Relaxed structures: R-3m CuCrO2(1-102) on Fm-3m CaS(100)

2 cells of CuCrO2(1-102) on 2 of CaS(100), with [1-10-1] along [001]; the film is strained by −4.3% and −4.7% in the plane and +5.1% along its normal. The learned potential PET-MAD placed the film on the substrate, for up to three pairs of terminations. DFT then relaxed up to 6 Å on each side of the interface, with the rest of the substrate held and the rest of the film rigid, and the same atoms of each slab alone.

The interface (14 Ca, 16 Cr, 16 Cu, 32 O and 14 S atoms), relaxed in r2SCAN+rVV10:
92
Lattice="4.0193 4.0193 0 -4.0193 4.0193 0 0 0 51.84" pbc="T T F"
S -2.006 2.008 6.581
S -2.006 6.027 6.581
Ca -4.016 4.017 6.662
Ca 0.003 4.017 6.662
Ca -2.007 2.009 9.421
Ca -2.007 6.028 9.421
S -4.019 4.019 9.455
S 0 4.019 9.455
Ca 0 0 12.278
S -2.01 2.01 12.278
S 2.01 2.01 12.278
Ca 0 4.019 12.278
S 0 0 15.12
Ca -2.01 2.01 15.12
Ca 2.01 2.01 15.12
S 0 4.019 15.12
Ca 0 0 17.962
S -2.01 2.01 17.962
S 2.01 2.01 17.962
Ca 0 4.019 17.962
Ca -1.972 2.039 20.843
Ca -2.031 6.004 20.791
S -0.023 8.008 20.793
S 0.038 4.054 20.857
S -2.123 5.896 23.583
Ca -0.084 7.952 23.587
S -1.854 2.135 23.752
Ca 0.131 4.144 23.842
Cu 1.697 1.732 25.836
O 3.14 3.248 25.794
O 0.902 5.043 26.09
Cr 2.769 4.907 26.598
Cr 0.752 6.9 26.642
Cu -0.223 3.927 26.886
O 0.675 0.791 27.175
O -1.437 2.701 27.314
O 2.408 4.474 28.469
O 0.347 6.527 28.497
Cr 0.222 0.33 29.097
Cr -1.837 2.283 29.162
Cu 1.19 3.327 29.165
Cu -0.799 5.309 29.183
O -0.004 2.128 29.802
O -2.001 4.116 29.804
O 3.768 3.872 31.006
O 1.756 5.876 31.052
Cr -0.433 1.675 31.682
Cu 2.581 2.681 31.681
Cr -2.443 3.685 31.682
Cu 0.571 4.691 31.681
O 1.375 1.508 32.277
O -0.635 3.518 32.277
O -0.767 1.309 33.641
O -2.776 3.319 33.641
Cr 1.042 1.14 34.237
Cr -0.968 3.15 34.237
Cu 2.046 4.156 34.236
Cu 0.036 6.166 34.236
O 0.84 2.982 34.832
O -1.17 4.992 34.832
O 0.708 0.774 36.196
O -1.302 2.784 36.196
Cr 0.506 2.615 36.791
Cu 3.52 3.621 36.79
Cr -1.503 4.624 36.791
Cu 1.51 5.63 36.79
O 2.314 2.447 37.386
O 0.305 4.457 37.386
O 0.173 2.248 38.75
O -1.837 4.258 38.75
Cu -1.034 1.076 39.345
Cr 1.981 2.079 39.346
Cu -3.044 3.086 39.345
Cr -0.029 4.089 39.346
O 1.779 3.922 39.941
O -0.23 5.931 39.941
O 1.561 1.675 41.259
O -0.449 3.685 41.259
Cu 0.358 0.471 41.868
Cu -1.651 2.48 41.868
Cr 1.344 3.47 41.916
Cr -0.665 5.48 41.916
O 3.174 3.291 42.494
O 1.164 5.3 42.494
O 0.961 3.085 43.887
O -1.049 5.095 43.887
Cu -0.273 1.851 44.448
Cr 2.875 2.993 44.409
Cu -2.283 3.861 44.448
Cr 0.865 5.002 44.409
O 2.542 4.669 45.145
O 0.532 6.678 45.145

The strained slab of R-3m CuCrO2(1-102) alone (16 Cr, 16 Cu and 32 O atoms), relaxed in r2SCAN+rVV10:
64
Lattice="4.0193 4.0193 0 -4.0193 4.0193 0 0 0 33.6" pbc="T T F"
O 2.998 3.101 7.242
O 0.988 5.111 7.242
Cu 1.813 1.915 7.92
Cu -0.197 3.925 7.921
Cr 2.717 4.83 7.93
Cr 0.708 6.84 7.93
O 0.6 0.703 8.51
O -1.409 2.713 8.51
O 2.375 4.49 9.795
O 0.365 6.5 9.795
Cr 0.193 0.298 10.418
Cr -1.818 2.307 10.418
Cu 1.177 3.292 10.42
Cu -0.833 5.301 10.419
O -0.007 2.109 11.093
O -2.017 4.118 11.093
O 3.755 3.863 12.317
O 1.746 5.872 12.317
Cr -0.447 1.669 12.979
Cu 2.567 2.675 12.977
Cr -2.456 3.678 12.979
Cu 0.557 4.684 12.977
O 1.361 1.501 13.574
O -0.648 3.511 13.574
O -0.781 1.302 14.937
O -2.79 3.312 14.937
Cr 1.028 1.133 15.533
Cr -0.982 3.143 15.533
Cu 2.032 4.149 15.532
Cu 0.022 6.159 15.532
O 0.826 2.976 16.128
O -1.183 4.985 16.128
O 0.694 0.767 17.492
O -1.316 2.777 17.492
Cr 0.493 2.608 18.088
Cu 3.506 3.614 18.086
Cr -1.517 4.617 18.088
Cu 1.497 5.624 18.086
O 2.301 2.441 18.683
O 0.291 4.45 18.683
O 0.159 2.242 20.046
O -1.851 4.252 20.046
Cu -1.048 1.069 20.641
Cr 1.967 2.073 20.642
Cu -3.058 3.079 20.641
Cr -0.042 4.082 20.642
O 1.766 3.915 21.237
O -0.244 5.925 21.237
O 1.547 1.669 22.555
O -0.463 3.678 22.555
Cu 0.345 0.464 23.164
Cu -1.665 2.474 23.164
Cr 1.33 3.464 23.212
Cr -0.679 5.473 23.212
O 3.16 3.284 23.79
O 1.15 5.294 23.79
O 0.947 3.078 25.184
O -1.062 5.088 25.184
Cu -0.287 1.845 25.744
Cr 2.861 2.986 25.706
Cu -2.297 3.854 25.744
Cr 0.851 4.995 25.706
O 2.528 4.662 26.442
O 0.518 6.672 26.442
